Relaxed surfaces of CaMgAg2Bi2 (P21/m)

Miller indices refer to the conventional cell with roughly a = 7.8 Å, b = 4.5 Å, c = 8.5 Å, beta = 91.0°. A slab's termination, or an adsorbate's site, needn't be the most stable one. Unless it was free, the lattice is the bulk crystal's, which may come from another functional.

A (100) slab (8 Ag, 8 Bi, 4 Ca and 4 Mg atoms), relaxed in r2SCAN+rVV10 with the first 10 atoms held:
24
Lattice="4.5171 0 0 0 8.5762 0 0 0 31.0941" pbc="T T F"
Ag 1.129 8.094 12.472
Bi 1.129 5.407 13.596
Bi 3.388 0.955 13.856
Ag 3.388 3.815 14.644
Mg 3.388 6.847 15.206
Mg 1.129 1.513 15.888
Ag 1.129 4.545 16.45
Bi 1.129 7.405 17.238
Bi 3.388 2.953 17.498
Ag 3.388 0.265 18.622
Mg 3.388 6.044 8.458
Bi 1.129 7.847 9.337
Bi 3.388 3.192 9.497
Ag 1.129 4.91 9.657
Ag 3.388 0.51 10.888
Ca 3.388 6.013 11.561
Ca 1.129 2.62 11.943
Ca 3.388 5.739 19.151
Ca 1.129 2.347 19.533
Ag 1.129 7.85 20.206
Ag 3.388 3.449 21.437
Bi 1.129 5.168 21.597
Bi 3.388 0.513 21.757
Mg 1.129 2.315 22.636

A (101) slab (8 Ag, 8 Bi, 4 Ca and 4 Mg atoms), relaxed in r2SCAN+rVV10:
24
Lattice="4.5171 0 0 0 11.3624 0 0 0 25.3622" pbc="T T F"
Bi 1.129 0.185 7.459
Mg 3.388 2.137 8.144
Ca 1.129 8.561 8.474
Bi 1.129 4.242 8.591
Ag 3.388 6.157 8.953
Ag 3.388 10.987 9.401
Ag 1.129 1.571 10.094
Ag 1.129 6.383 10.685
Bi 3.388 8.408 10.836
Ca 3.388 4.143 11.255
Mg 1.129 10.43 11.633
Bi 3.388 1.118 12.035
Bi 1.129 5.192 13.327
Mg 3.388 7.242 13.73
Ca 1.129 2.167 14.107
Bi 1.129 9.264 14.527
Ag 3.388 11.289 14.678
Ag 3.388 4.739 15.268
Ag 1.129 6.685 15.961
Ag 1.129 0.153 16.41
Bi 3.388 2.068 16.771
Ca 3.388 9.111 16.888
Mg 1.129 4.173 17.218
Bi 3.388 6.125 17.903

A (10-1) slab (8 Ag, 8 Bi, 4 Ca and 4 Mg atoms), relaxed in r2SCAN+rVV10 with the first 10 atoms held:
24
Lattice="4.5171 0 0 0 11.6852 0 0 0 25.1712" pbc="T T F"
Bi 3.388 10.088 10.422
Ag 1.129 0.291 10.681
Mg 3.388 2.843 11.261
Ca 1.129 8.179 11.766
Bi 3.388 5.752 12.013
Bi 1.129 1.924 13.158
Ca 3.388 11.182 13.406
Mg 1.129 4.833 13.91
Ag 3.388 7.385 14.49
Bi 1.129 9.273 14.749
Bi 1.129 7.02 7.434
Ca 3.388 4.674 7.808
Mg 1.129 9.552 8.609
Bi 1.129 2.717 8.82
Ag 3.388 1.013 9.127
Ag 3.388 7.275 9.389
Ag 1.129 5.479 9.997
Ag 3.388 2.197 15.174
Ag 1.129 0.401 15.782
Ag 1.129 6.663 16.044
Bi 3.388 4.959 16.351
Mg 3.388 9.809 16.562
Ca 1.129 3.002 17.363
Bi 3.388 0.656 17.737

A (201) slab (16 Ag, 16 Bi, 8 Ca and 8 Mg atoms), relaxed in r2SCAN+rVV10 with the first 14 atoms held:
48
Lattice="4.5171 0 0 0 18.6022 0 0 0 28.8009" pbc="T T F"
Bi 1.129 5.707 12.116
Mg 3.388 7.684 12.986
Bi 3.388 12.895 13.137
Ca 3.388 16.065 13.371
Ag 1.129 18.483 13.529
Ag 3.388 4.691 13.729
Bi 3.388 1.761 14.195
Bi 1.129 9.033 14.606
Ag 1.129 6.103 15.072
Ag 3.388 10.913 15.272
Ca 1.129 13.332 15.43
Bi 1.129 16.501 15.664
Mg 1.129 3.11 15.815
Bi 3.388 5.087 16.685
Bi 1.129 6.385 7.301
Ag 3.388 7.878 8.251
Ag 1.129 3.744 8.407
Bi 1.129 13.495 8.412
Ca 1.129 10.314 8.477
Mg 1.129 0.32 9.236
Bi 3.388 2.077 9.313
Mg 3.388 15.059 9.691
Ca 3.388 5.343 9.823
Ag 1.129 7.64 9.982
Ag 3.388 12.342 10.049
Bi 3.388 9.537 10.659
Bi 1.129 16.731 11.024
Ag 1.129 13.679 11.366
Ag 3.388 0.216 11.659
Ca 1.129 2.574 11.91
Mg 1.129 10.924 12.263
Mg 3.388 18.473 16.538
Ca 3.388 8.22 16.891
Ag 1.129 10.578 17.142
Ag 3.388 15.718 17.435
Bi 3.388 12.666 17.777
Bi 1.129 1.257 18.142
Ag 3.388 3.154 18.819
Ag 1.129 17.055 18.752
Ca 1.129 5.452 18.978
Mg 1.129 14.337 19.11
Bi 1.129 8.717 19.488
Mg 3.388 10.474 19.565
Ca 3.388 0.48 20.324
Ag 3.388 7.05 20.394
Bi 3.388 15.901 20.389
Ag 1.129 2.917 20.55
Bi 3.388 4.409 21.5

A (210) slab (16 Ag, 16 Bi, 8 Ca and 8 Mg atoms), relaxed in r2SCAN+rVV10 with the first 24 atoms held:
48
Lattice="8.5762 0 0 -0.2169 11.8677 0 0 0 25.2302" pbc="T T F"
Bi 5.407 3.809 10.439
Bi 7.405 9.61 10.595
Ca 5.958 0.619 10.701
Mg 6.847 6.572 10.678
Ag 0.482 0.359 11.006
Ag 3.815 6.208 11.106
Ag 4.545 9.098 11.195
Ag 8.094 3.08 11.295
Ca 2.618 2.82 11.6
Mg 1.513 8.734 11.623
Bi 0.955 5.697 11.706
Bi 2.953 11.498 11.862
Bi 5.407 7.247 13.368
Bi 7.622 1.181 13.524
Ca 5.958 4.057 13.63
Mg 6.847 10.011 13.607
Ag 0.482 3.797 13.936
Ag 3.815 9.646 14.035
Ag 4.762 0.669 14.124
Ag 8.094 6.519 14.224
Ca 2.618 6.259 14.529
Mg 1.73 0.305 14.552
Bi 0.955 9.135 14.635
Bi 3.17 3.069 14.791
Bi 7.373 6.094 7.009
Bi 5.463 0.392 7.113
Ca 5.858 9.036 7.789
Mg 6.8 3.111 7.871
Ag 5.018 5.938 8.519
Ag 7.644 11.714 8.491
Bi 1.039 2.163 8.643
Ag 3.918 2.214 8.603
Ca 2.48 11.132 8.709
Mg 0.986 5.105 8.768
Bi 3.01 7.939 8.768
Ag 0.17 7.746 8.909
Ag 8.189 10.999 16.321
Mg 7.59 1.772 16.462
Ca 5.879 7.613 16.521
Bi 5.349 10.806 16.463
Ag 4.659 4.663 16.627
Bi 7.537 4.714 16.588
Ag 3.559 0.939 16.711
Ag 0.715 7.031 16.739
Mg 1.776 3.766 17.359
Ca 2.501 9.709 17.441
Bi 3.113 6.485 18.117
Bi 1.203 0.784 18.222
